Relaxed structures from a DFT study of CH2CCHCC adsorbed on Sc/Si-terminated ScSi(010) (axes c < a < b)

They can include metastable forms and reference structures, such as a clean host or a free molecule. Learned potentials proposed many of the starting structures, and made any amorphous part.

A slab (C5H3Sc32Si32), relaxed in rev-vdW-DF2 with the first 32 atoms held:
72
Lattice="10.8048 0 0 -0.896 10.7675 0 0 0 25" pbc="T T F"
Sc 0.619 0.673 6
Sc 6.022 0.673 6
Sc 3.096 3.365 6
Sc 8.499 3.365 6
Sc 0.171 6.057 6
Sc 5.574 6.057 6
Sc 2.648 8.749 6
Sc 8.051 8.749 6
Si 3.321 0.673 6.562
Si 8.723 0.673 6.562
Si 0.395 3.365 6.562
Si 5.798 3.365 6.562
Si 2.873 6.057 6.562
Si 8.275 6.057 6.562
Si -0.053 8.749 6.562
Si 5.35 8.749 6.562
Si 4.559 2.019 8.182
Si 9.961 2.019 8.182
Si 1.634 4.711 8.182
Si 7.036 4.711 8.182
Si 4.111 7.403 8.182
Si 9.514 7.403 8.182
Si 1.186 10.095 8.182
Si 6.588 10.095 8.182
Sc 1.858 2.019 8.744
Sc 7.26 2.019 8.744
Sc 4.335 4.711 8.744
Sc 9.738 4.711 8.744
Sc 1.41 7.403 8.744
Sc 6.812 7.403 8.744
Sc 3.887 10.095 8.744
Sc 9.289 10.095 8.744
Sc 4.568 1.998 10.925
Sc 9.953 2.046 10.926
Sc 7.046 4.71 10.94
Sc 1.183 10.087 10.945
Sc 6.571 10.092 10.935
Sc 1.632 4.714 10.951
Sc 4.102 7.391 10.953
Sc 9.516 7.411 10.95
Si 1.861 2.021 11.473
Si 7.26 2.02 11.518
Si 4.343 4.702 11.48
Si 9.746 4.723 11.534
Si 1.402 7.399 11.531
Si 6.81 7.4 11.508
Si 3.881 10.081 11.517
Si 9.273 10.102 11.463
Si 0.541 0.721 13
Si 3.16 3.314 13.025
Si 0.137 6.114 13.142
Si 2.675 8.693 13.132
Si 5.998 0.657 13.168
Si 8.521 3.378 13.184
Si 5.549 6.037 13.166
Si 8.074 8.77 13.166
Sc 8.718 0.685 13.587
Sc 5.798 3.347 13.604
Sc 8.254 6.078 13.602
Sc 5.367 8.73 13.594
Sc 3.184 0.608 13.802
Sc 0.535 3.388 13.816
Sc 2.787 5.908 13.804
Sc 0.012 8.938 13.755
C 1.926 4.573 15.417
C 2.049 1.104 15.657
C 0.867 10.477 15.673
C 1.55 3.487 15.939
H 1.71 9.817 15.938
C 1.218 2.13 16.139
H -0.102 10.11 16.097
H 0.364 1.895 16.799

A slab (C5H3Sc32Si32), relaxed in rev-vdW-DF2 with the first 32 atoms held:
72
Lattice="10.8048 0 0 -0.896 10.7675 0 0 0 25" pbc="T T F"
Sc 0.619 0.673 6
Sc 6.022 0.673 6
Sc 3.096 3.365 6
Sc 8.499 3.365 6
Sc 0.171 6.057 6
Sc 5.574 6.057 6
Sc 2.648 8.749 6
Sc 8.051 8.749 6
Si 3.321 0.673 6.562
Si 8.723 0.673 6.562
Si 0.395 3.365 6.562
Si 5.798 3.365 6.562
Si 2.873 6.057 6.562
Si 8.275 6.057 6.562
Si -0.053 8.749 6.562
Si 5.35 8.749 6.562
Si 4.559 2.019 8.182
Si 9.961 2.019 8.182
Si 1.634 4.711 8.182
Si 7.036 4.711 8.182
Si 4.111 7.403 8.182
Si 9.514 7.403 8.182
Si 1.186 10.095 8.182
Si 6.588 10.095 8.182
Sc 1.858 2.019 8.744
Sc 7.26 2.019 8.744
Sc 4.335 4.711 8.744
Sc 9.738 4.711 8.744
Sc 1.41 7.403 8.744
Sc 6.812 7.403 8.744
Sc 3.887 10.095 8.744
Sc 9.289 10.095 8.744
Sc 4.549 2.019 10.926
Sc 9.953 2.029 10.945
Sc 1.659 4.714 10.925
Sc 4.134 7.403 10.934
Sc 9.525 7.412 10.947
Sc 6.573 10.089 10.913
Sc 7.06 4.718 10.96
Sc 1.172 10.098 10.951
Si 1.851 2.019 11.515
Si 7.259 2.03 11.471
Si 4.364 4.716 11.514
Si 1.434 7.418 11.464
Si 6.825 7.399 11.508
Si 3.87 10.092 11.491
Si 9.283 10.103 11.507
Si 9.747 4.714 11.552
Si 0.28 6.076 13.039
Si 6.009 0.683 13.133
Si 8.001 8.783 13.086
Si 0.612 0.665 13.157
Si 3.108 3.36 13.155
Si 8.453 3.351 13.159
Si 5.639 6.065 13.19
Si 2.627 8.743 13.161
Sc 3.321 0.664 13.59
Sc 8.695 0.691 13.574
Sc 5.811 3.363 13.591
Sc 2.916 6.055 13.584
Sc 5.334 8.766 13.578
Sc 0.366 3.389 13.702
Sc -0.168 8.645 13.796
Sc 8.517 6.183 13.913
C 9.941 4.429 15.18
C 9.585 7.687 15.565
H -0.545 9.776 15.573
C 9.397 5.317 15.909
C 10.007 8.846 16.138
C 8.968 6.589 16.269
H 8.373 6.76 17.174
H 10.042 9.025 17.219

A slab (C5H3Sc32Si32), relaxed in rev-vdW-DF2 with the first 32 atoms held:
72
Lattice="10.8048 0 0 -0.896 10.7675 0 0 0 25" pbc="T T F"
Sc 0.619 0.673 6
Sc 6.022 0.673 6
Sc 3.096 3.365 6
Sc 8.499 3.365 6
Sc 0.171 6.057 6
Sc 5.574 6.057 6
Sc 2.648 8.749 6
Sc 8.051 8.749 6
Si 3.321 0.673 6.562
Si 8.723 0.673 6.562
Si 0.395 3.365 6.562
Si 5.798 3.365 6.562
Si 2.873 6.057 6.562
Si 8.275 6.057 6.562
Si -0.053 8.749 6.562
Si 5.35 8.749 6.562
Si 4.559 2.019 8.182
Si 9.961 2.019 8.182
Si 1.634 4.711 8.182
Si 7.036 4.711 8.182
Si 4.111 7.403 8.182
Si 9.514 7.403 8.182
Si 1.186 10.095 8.182
Si 6.588 10.095 8.182
Sc 1.858 2.019 8.744
Sc 7.26 2.019 8.744
Sc 4.335 4.711 8.744
Sc 9.738 4.711 8.744
Sc 1.41 7.403 8.744
Sc 6.812 7.403 8.744
Sc 3.887 10.095 8.744
Sc 9.289 10.095 8.744
Sc 4.531 2.023 10.947
Sc 9.976 1.999 10.933
Sc 7.016 4.726 10.902
Sc 4.122 7.403 10.938
Sc 9.519 7.43 10.939
Sc 1.198 10.094 10.93
Sc 1.64 4.708 10.95
Sc 6.607 10.081 10.956
Si 7.199 1.973 11.428
Si 1.855 2.026 11.515
Si 4.324 4.706 11.522
Si 9.746 4.766 11.49
Si 1.409 7.392 11.49
Si 6.827 7.413 11.518
Si 3.906 10.103 11.507
Si 9.294 10.093 11.517
Si 8.47 3.318 12.828
Si 0.673 0.633 13.103
Si 5.559 6.082 13.13
Si 6.045 0.671 13.166
Si 3.064 3.358 13.198
Si 0.182 6.06 13.17
Si 2.659 8.742 13.157
Si 8.06 8.767 13.188
Sc 3.343 0.663 13.592
Sc 2.86 6.059 13.594
Sc -0.032 8.733 13.589
Sc 5.354 8.759 13.601
Sc 5.917 3.427 13.659
Sc 8.844 0.814 13.799
Sc 0.22 3.274 13.764
Sc 8.25 5.96 13.752
C 7.857 3.819 14.567
C 8.935 4.316 15.284
C 9.884 2.104 15.54
C 9.914 3.514 15.885
H 8.922 10.748 15.852
C 9.669 1 16.274
H -0.168 3.909 16.61
H 9.356 1.001 17.325

A slab (C5H3Sc32Si32), relaxed in rev-vdW-DF2 with the first 32 atoms held:
72
Lattice="10.8048 0 0 -0.896 10.7675 0 0 0 25" pbc="T T F"
Sc 0.619 0.673 6
Sc 6.022 0.673 6
Sc 3.096 3.365 6
Sc 8.499 3.365 6
Sc 0.171 6.057 6
Sc 5.574 6.057 6
Sc 2.648 8.749 6
Sc 8.051 8.749 6
Si 3.321 0.673 6.562
Si 8.723 0.673 6.562
Si 0.395 3.365 6.562
Si 5.798 3.365 6.562
Si 2.873 6.057 6.562
Si 8.275 6.057 6.562
Si -0.053 8.749 6.562
Si 5.35 8.749 6.562
Si 4.559 2.019 8.182
Si 9.961 2.019 8.182
Si 1.634 4.711 8.182
Si 7.036 4.711 8.182
Si 4.111 7.403 8.182
Si 9.514 7.403 8.182
Si 1.186 10.095 8.182
Si 6.588 10.095 8.182
Sc 1.858 2.019 8.744
Sc 7.26 2.019 8.744
Sc 4.335 4.711 8.744
Sc 9.738 4.711 8.744
Sc 1.41 7.403 8.744
Sc 6.812 7.403 8.744
Sc 3.887 10.095 8.744
Sc 9.289 10.095 8.744
Sc 4.54 2.003 10.944
Sc 1.625 4.732 10.905
Sc 4.112 7.383 10.931
Sc 9.519 7.406 10.918
Sc 6.588 10.057 10.918
Sc 9.931 2.031 10.977
Sc 7.034 4.669 10.985
Sc 1.183 10.11 10.953
Si 1.832 2.023 11.497
Si 7.253 1.996 11.537
Si 4.327 4.699 11.501
Si 9.729 4.72 11.47
Si 1.414 7.425 11.489
Si 6.81 7.361 11.504
Si 3.873 10.068 11.47
Si 9.294 10.095 11.511
Si 6.023 0.56 13.038
Si 3.019 3.414 13.07
Si 0.161 6.071 13.125
Si 8.061 8.709 13.145
Si 0.64 0.68 13.173
Si 5.566 6 13.183
Si 2.651 8.773 13.162
Si 8.467 3.354 13.304
Sc 8.719 0.637 13.643
Sc 0.353 3.394 13.572
Sc 8.281 6.022 13.586
Sc 2.854 6.072 13.57
Sc 5.356 8.703 13.573
Sc -0.045 8.751 13.588
Sc 3.44 0.808 13.795
Sc 5.635 3.175 13.803
C 7.673 2.22 14.83
C 4.429 1.923 15.534
H 2.428 1.037 15.674
C 6.778 2.501 15.711
C 3.374 1.353 16.174
C 5.505 2.616 16.217
H 5.317 3.115 17.177
H 3.296 1.242 17.262

A slab (C5H3Sc32Si32), relaxed in rev-vdW-DF2 with the first 32 atoms held:
72
Lattice="10.8048 0 0 -0.896 10.7675 0 0 0 25" pbc="T T F"
Sc 0.619 0.673 6
Sc 6.022 0.673 6
Sc 3.096 3.365 6
Sc 8.499 3.365 6
Sc 0.171 6.057 6
Sc 5.574 6.057 6
Sc 2.648 8.749 6
Sc 8.051 8.749 6
Si 3.321 0.673 6.562
Si 8.723 0.673 6.562
Si 0.395 3.365 6.562
Si 5.798 3.365 6.562
Si 2.873 6.057 6.562
Si 8.275 6.057 6.562
Si -0.053 8.749 6.562
Si 5.35 8.749 6.562
Si 4.559 2.019 8.182
Si 9.961 2.019 8.182
Si 1.634 4.711 8.182
Si 7.036 4.711 8.182
Si 4.111 7.403 8.182
Si 9.514 7.403 8.182
Si 1.186 10.095 8.182
Si 6.588 10.095 8.182
Sc 1.858 2.019 8.744
Sc 7.26 2.019 8.744
Sc 4.335 4.711 8.744
Sc 9.738 4.711 8.744
Sc 1.41 7.403 8.744
Sc 6.812 7.403 8.744
Sc 3.887 10.095 8.744
Sc 9.289 10.095 8.744
Sc 4.531 2.027 10.932
Sc 9.957 1.972 10.921
Sc 1.643 4.701 10.923
Sc 6.998 4.699 10.931
Sc 6.588 10.07 10.922
Sc 4.127 7.419 10.973
Sc 9.512 7.397 10.952
Sc 1.194 10.106 10.987
Si 7.242 1.994 11.444
Si 9.682 4.633 11.446
Si 1.458 7.438 11.444
Si 1.833 2.031 11.541
Si 4.322 4.71 11.537
Si 6.821 7.38 11.53
Si 3.88 10.096 11.48
Si 9.285 10.079 11.534
Si 0.204 6.029 12.849
Si 8.444 3.282 13.042
Si 6.016 0.678 13.112
Si 0.597 0.707 13.192
Si 3.056 3.367 13.189
Si 5.595 6.053 13.178
Si 8.033 8.712 13.194
Si 2.644 8.755 13.518
Sc 3.337 0.662 13.599
Sc 8.694 0.659 13.574
Sc 5.808 3.357 13.597
Sc 2.834 6.07 13.642
Sc 5.316 8.765 13.584
Sc 8.36 5.955 13.741
Sc -0.083 8.737 13.672
Sc 0.248 3.482 13.759
C 0.747 6.663 14.688
C 1.63 7.729 14.704
C 9.874 4.925 15.307
C -0.232 6.14 15.584
H 8.152 3.739 15.922
C 8.632 4.721 15.93
H -0.372 6.662 16.548
H 8.265 5.412 16.708
